Relaxed structures: Pm-3m RuAl(100) on P63mc AlN(10-10)

5 cells of RuAl(100) on 3 of AlN(10-10), with [010] along [1-210]; the film is strained by +4.1% and +0.1% in the plane and −1.6% along its normal. The learned potential PET-MAD placed the film on the substrate, for up to three pairs of terminations. DFT then relaxed up to 6 Å on each side of the interface, with the rest of the substrate held and the rest of the film rigid, and the same atoms of each slab alone.

The interface (62 Al, 42 N and 20 Ru atoms), relaxed in r2SCAN+rVV10:
124
Lattice="3.1016 0 0 0 14.9154 0 0 0 43.2" pbc="T T F"
N 3.1 3.088 7.284
N 3.1 8.06 7.284
N 3.1 13.032 7.284
Al 3.099 4.838 7.48
Al 3.099 9.81 7.48
Al 3.099 14.782 7.48
Al 1.55 2.504 8.05
Al 1.55 7.476 8.05
Al 1.55 12.448 8.05
N 1.548 0.605 8.113
N 1.548 5.576 8.113
N 1.548 10.548 8.113
N 1.55 3.065 9.923
N 1.55 8.037 9.923
N 1.55 13.008 9.923
Al 1.55 4.949 9.959
Al 1.55 9.921 9.959
Al 1.55 14.893 9.959
N 3.1 0.586 10.809
Al 3.1 2.49 10.805
N 3.1 5.558 10.809
Al 3.1 7.461 10.805
N 3.1 10.53 10.809
Al 3.1 12.433 10.805
N 0 3.066 12.604
Al 0 4.963 12.604
N 0 8.038 12.604
Al 0 9.935 12.604
N 0 13.01 12.604
Al 0 14.907 12.604
N 1.551 0.58 13.499
Al 1.551 2.478 13.499
N 1.551 5.552 13.499
Al 1.551 7.449 13.499
N 1.551 10.524 13.499
Al 1.551 12.421 13.499
N 1.551 3.066 15.29
Al 1.551 4.963 15.29
N 1.551 8.038 15.29
Al 1.551 9.935 15.29
N 1.551 13.01 15.29
Al 1.551 14.907 15.29
N 0 0.58 16.185
Al 0 2.478 16.185
N 0 5.552 16.185
Al 0 7.449 16.185
N 0 10.524 16.185
Al 0 12.421 16.185
N 0 3.066 17.976
Al 0 4.963 17.976
N 0 8.038 17.976
Al 0 9.935 17.976
N 0 13.01 17.976
Al 0 14.907 17.976
N 1.551 0.58 18.871
Al 1.551 2.478 18.871
N 1.551 5.552 18.871
Al 1.551 7.449 18.871
N 1.551 10.524 18.871
Al 1.551 12.421 18.871
N 1.551 8.037 20.62
Al 1.551 9.923 20.623
Al 1.551 0.025 20.696
N 1.551 3.04 20.695
Al 1.551 4.941 20.681
N 1.551 13.04 20.673
Al 0 7.414 21.487
N 0 10.561 21.471
N 0 0.578 21.641
Al 0 2.499 21.647
N 0 5.534 21.571
Al 0 12.436 21.553
N 0.001 8.078 23.173
Al 0.001 9.883 23.179
N 0.001 3.198 23.432
Al 0.001 5.093 23.434
N 0.001 12.906 23.403
Al 0.001 14.8 23.42
Al 1.551 7.771 24.209
N 1.551 10.301 24.165
N 1.552 0.618 24.284
N 1.551 5.883 24.265
Al 1.552 12.171 24.306
Al 1.552 2.502 24.367
Ru 0.001 6.324 25.842
Ru 0.001 9.857 25.819
Ru 0.001 0.649 25.909
Ru 0.001 3.573 26.043
Ru 0.001 12.826 26.091
Al 1.552 8.13 27.212
Al 1.552 2.162 27.419
Al 1.552 11.207 27.385
Al 1.552 5.093 27.473
Al 1.552 14.196 27.514
Ru 0.001 6.679 28.739
Ru 0.001 9.628 28.721
Ru 0.001 3.653 28.846
Ru 0.001 12.637 28.843
Ru 0.001 0.718 28.863
Al 1.552 8.158 30.248
Al 1.552 2.203 30.317
Al 1.552 5.198 30.275
Al 1.552 11.112 30.264
Al 1.552 14.118 30.315
Ru 0.001 0.702 31.74
Ru 0.001 3.685 31.74
Ru 0.001 6.668 31.74
Ru 0.001 9.651 31.74
Ru 0.001 12.634 31.74
Al 1.553 2.193 33.156
Al 1.553 5.176 33.156
Al 1.553 8.16 33.156
Al 1.553 11.143 33.156
Al 1.553 14.126 33.156
Ru 0 0.7 34.721
Ru 0 3.683 34.721
Ru 0 6.667 34.721
Ru 0 9.65 34.721
Ru 0 12.633 34.721
Al 1.552 2.195 35.932
Al 1.552 5.178 35.932
Al 1.552 8.161 35.932
Al 1.552 11.144 35.932
Al 1.552 14.127 35.932

The strained slab of Pm-3m RuAl(100) alone (20 Al and 20 Ru atoms), relaxed in r2SCAN+rVV10:
40
Lattice="3.1016 0 0 0 14.9154 0 0 0 23.04" pbc="T T F"
Ru 0.001 0.967 6.575
Ru 0.001 6.389 6.573
Ru 0.001 9.859 6.574
Ru 0.001 12.417 6.573
Ru 0.001 3.68 6.653
Al 1.552 8.114 7.845
Al 1.552 14.158 7.846
Al 1.552 2.23 8.079
Al 1.552 5.129 8.08
Al 1.552 11.139 8.098
Ru 0.001 0.677 9.38
Ru 0.001 6.682 9.38
Ru 0.001 9.602 9.378
Ru 0.001 12.673 9.38
Ru 0.001 3.679 9.48
Al 1.552 2.155 10.897
Al 1.551 5.204 10.897
Al 1.552 8.151 10.879
Al 1.551 11.137 10.871
Al 1.551 14.124 10.88
Ru 0.001 0.697 12.325
Ru 0.001 3.68 12.325
Ru 0.001 6.663 12.325
Ru 0.001 9.646 12.325
Ru 0.001 12.629 12.325
Al 1.553 2.188 13.742
Al 1.553 5.171 13.742
Al 1.553 8.154 13.742
Al 1.553 11.137 13.742
Al 1.553 14.121 13.742
Ru 0 0.695 15.307
Ru 0 3.678 15.307
Ru 0 6.661 15.307
Ru 0 9.644 15.307
Ru 0 12.628 15.307
Al 1.551 2.19 16.518
Al 1.551 5.173 16.518
Al 1.551 8.156 16.518
Al 1.551 11.139 16.518
Al 1.551 14.122 16.518

The interface (62 Al, 42 N and 20 Ru atoms), relaxed in r2SCAN+rVV10:
124
Lattice="3.1016 0 0 0 14.9154 0 0 0 43.2" pbc="T T F"
N 3.1 3.088 7.077
N 3.1 8.06 7.077
N 3.1 13.032 7.077
Al 3.099 4.838 7.273
Al 3.099 9.81 7.273
Al 3.099 14.782 7.273
Al 1.55 2.504 7.843
Al 1.55 7.476 7.843
Al 1.55 12.448 7.843
N 1.548 0.605 7.906
N 1.548 5.576 7.906
N 1.548 10.548 7.906
N 1.55 3.065 9.716
N 1.55 8.037 9.716
N 1.55 13.008 9.716
Al 1.55 4.949 9.752
Al 1.55 9.921 9.752
Al 1.55 14.893 9.752
N 3.1 0.586 10.602
Al 3.1 2.49 10.598
N 3.1 5.558 10.602
Al 3.1 7.461 10.598
N 3.1 10.53 10.602
Al 3.1 12.433 10.598
N 0 3.066 12.397
Al 0 4.963 12.397
N 0 8.038 12.397
Al 0 9.935 12.397
N 0 13.01 12.397
Al 0 14.907 12.397
N 1.551 0.58 13.292
Al 1.551 2.478 13.292
N 1.551 5.552 13.292
Al 1.551 7.449 13.292
N 1.551 10.524 13.292
Al 1.551 12.421 13.292
N 1.551 3.066 15.083
Al 1.551 4.963 15.083
N 1.551 8.038 15.083
Al 1.551 9.935 15.083
N 1.551 13.01 15.083
Al 1.551 14.907 15.083
N 0 0.58 15.978
Al 0 2.478 15.978
N 0 5.552 15.978
Al 0 7.449 15.978
N 0 10.524 15.978
Al 0 12.421 15.978
N 0 3.066 17.769
Al 0 4.963 17.769
N 0 8.038 17.769
Al 0 9.935 17.769
N 0 13.01 17.769
Al 0 14.907 17.769
N 1.551 0.58 18.664
Al 1.551 2.478 18.664
N 1.551 5.552 18.664
Al 1.551 7.449 18.664
N 1.551 10.524 18.664
Al 1.551 12.421 18.664
N 1.551 3.084 20.448
N 1.551 13.004 20.441
Al 1.551 14.899 20.44
Al 1.551 4.983 20.477
N 1.551 8.03 20.464
Al 1.551 9.932 20.479
N 0 0.591 21.315
Al 0 2.478 21.313
Al 0 12.397 21.316
N 0 5.554 21.404
Al 0 7.463 21.368
N 0 10.511 21.389
N 0 3.012 23.124
N 0 13.036 23.064
Al 0 14.889 23.09
Al 0 4.917 23.212
N 0 8.094 23.166
Al 0 10.023 23.258
N 1.551 0.451 23.998
Al 1.551 2.342 23.952
Al 1.551 7.414 23.989
Al 1.551 12.559 23.973
N 1.551 5.538 24.082
N 1.551 10.688 24.101
Al 1.55 14.74 25.903
Al 1.55 5.396 26.024
Al 1.55 11.079 26.039
Al 1.55 8.432 26.402
Al 1.55 2.58 26.461
Ru 3.101 12.933 27.004
Ru 3.101 6.892 27.491
Ru 3.101 0.99 27.561
Ru 3.101 4.067 27.595
Ru 3.101 9.93 27.624
Al 1.55 14.311 28.837
Al 1.55 11.568 28.86
Al 1.55 2.496 29.085
Al 1.55 5.505 29.063
Al 1.55 8.402 29.071
Ru 3.101 0.948 30.449
Ru 3.101 12.934 30.398
Ru 3.101 3.983 30.504
Ru 3.101 6.964 30.5
Ru 3.101 9.987 30.456
Al 1.55 2.489 31.897
Al 1.55 5.472 31.897
Al 1.55 8.455 31.897
Al 1.55 11.438 31.897
Al 1.55 14.421 31.897
Ru 0.002 0.998 33.375
Ru 0.002 3.982 33.375
Ru 0.002 6.965 33.375
Ru 0.002 9.948 33.375
Ru 0.002 12.931 33.375
Al 1.552 2.49 34.828
Al 1.552 5.473 34.828
Al 1.552 8.456 34.828
Al 1.552 11.439 34.828
Al 1.552 14.422 34.828
Ru 0.002 0.999 36.169
Ru 0.002 3.982 36.169
Ru 0.002 6.965 36.169
Ru 0.002 9.948 36.169
Ru 0.002 12.931 36.169

The strained slab of Pm-3m RuAl(100) alone (20 Al and 20 Ru atoms), relaxed in r2SCAN+rVV10:
40
Lattice="3.1016 0 0 0 14.9154 0 0 0 23.04" pbc="T T F"
Al 1.548 2.47 6.577
Al 1.548 5.453 6.577
Al 1.548 8.436 6.577
Al 1.548 11.419 6.577
Al 1.548 14.402 6.577
Ru 3.099 0.979 7.763
Ru 3.099 3.962 7.763
Ru 3.099 6.945 7.763
Ru 3.099 9.928 7.763
Ru 3.099 12.911 7.763
Al 1.548 2.47 9.325
Al 1.548 5.453 9.325
Al 1.548 8.436 9.325
Al 1.548 11.419 9.325
Al 1.548 14.402 9.325
Ru 3.099 0.979 10.773
Ru 3.099 3.962 10.773
Ru 3.099 6.945 10.773
Ru 3.099 9.928 10.773
Ru 3.099 12.911 10.773
Al 1.547 2.47 12.207
Al 1.547 5.453 12.207
Al 1.547 8.436 12.207
Al 1.547 11.419 12.207
Al 1.547 14.402 12.207
Ru 3.1 0.98 13.685
Ru 3.1 3.963 13.685
Ru 3.1 6.946 13.685
Ru 3.1 9.929 13.685
Ru 3.1 12.912 13.685
Al 1.55 2.471 15.137
Al 1.55 5.454 15.137
Al 1.55 8.437 15.137
Al 1.55 11.421 15.137
Al 1.55 14.404 15.137
Ru 3.101 0.98 16.478
Ru 3.101 3.963 16.478
Ru 3.101 6.946 16.478
Ru 3.101 9.929 16.478
Ru 3.101 12.912 16.478
